Relaxed crystal structures

ZrNCl (Pmmn), relaxed in HSE06+D3:
{"group": "Pmmn", "origin": 2, "cell": {"a": 3.509, "b": 4.083, "c": 7.925}, "sites": [["Zr", "2a", 0.25, 0.25, 0.1127], ["N", "2b", 0.25, 0.75, 0.0391], ["Cl", "2b", 0.25, 0.75, 0.6466]]}

SrClF (P4/nmm), relaxed in HSE06+D3:
{"group": "P4/nmm", "origin": 2, "cell": {"a": 4.08, "c": 6.912}, "sites": [["Sr", "2c", 0.25, 0.25, 0.2021], ["F", "2a", 0.75, 0.25, 0], ["Cl", "2c", 0.25, 0.25, 0.643]]}

SrClF (R-3m), relaxed in HSE06+D3:
{"group": "R-3m", "cell": {"a": 4.209, "c": 26.887}, "sites": [["Sr", "6c", 0, 0, 0.1057], ["F", "6c", 0, 0, 0.1966], ["Cl", "6c", 0, 0, 0.3844]]}

SrBrCl (P3m1), relaxed in HSE06+D3:
{"group": "P3m1", "cell": {"a": 4.461, "c": 5.67}, "sites": [["Sr", "1a", 0, 0, 0], ["Cl", "1b", "1/3", "2/3", 0.2263], ["Br", "1c", "2/3", "1/3", 0.714]]}

SrBrCl (P3m1), relaxed in r2SCAN+rVV10:
{"group": "P3m1", "cell": {"a": 4.477, "c": 5.837}, "sites": [["Sr", "1a", 0, 0, 0], ["Cl", "1b", "1/3", "2/3", 0.2235], ["Br", "1c", "2/3", "1/3", 0.7197]]}

MgBrCl (P3m1), relaxed in HSE06+D3:
{"group": "P3m1", "cell": {"a": 3.698, "c": 5.941}, "sites": [["Mg", "1a", 0, 0, 0], ["Cl", "1b", "1/3", "2/3", 0.2217], ["Br", "1c", "2/3", "1/3", 0.7415]]}

MgBrCl (P2/m), relaxed in HSE06+D3:
{"group": "P2/m", "cell": {"a": 6.372, "b": 3.7, "c": 6.015, "beta": 87.44}, "sites": [["Mg", "1a", 0, 0, 0], ["Mg", "1e", 0.5, 0.5, 0], ["Br", "2m", 0.323, 0, 0.2569], ["Cl", "2n", 0.8236, 0.5, 0.2192]]}

MgBrCl (P21/c), relaxed in HSE06+D3:
{"group": "P2_1/c", "cell": {"a": 6.018, "b": 7.373, "c": 6.398, "beta": 91.3}, "sites": [["Mg", "4e", 0.9995, 0.1248, 0.7444], ["Br", "4e", 0.2551, 0.1227, 0.0874], ["Cl", "4e", 0.2201, 0.6278, 0.0893]]}
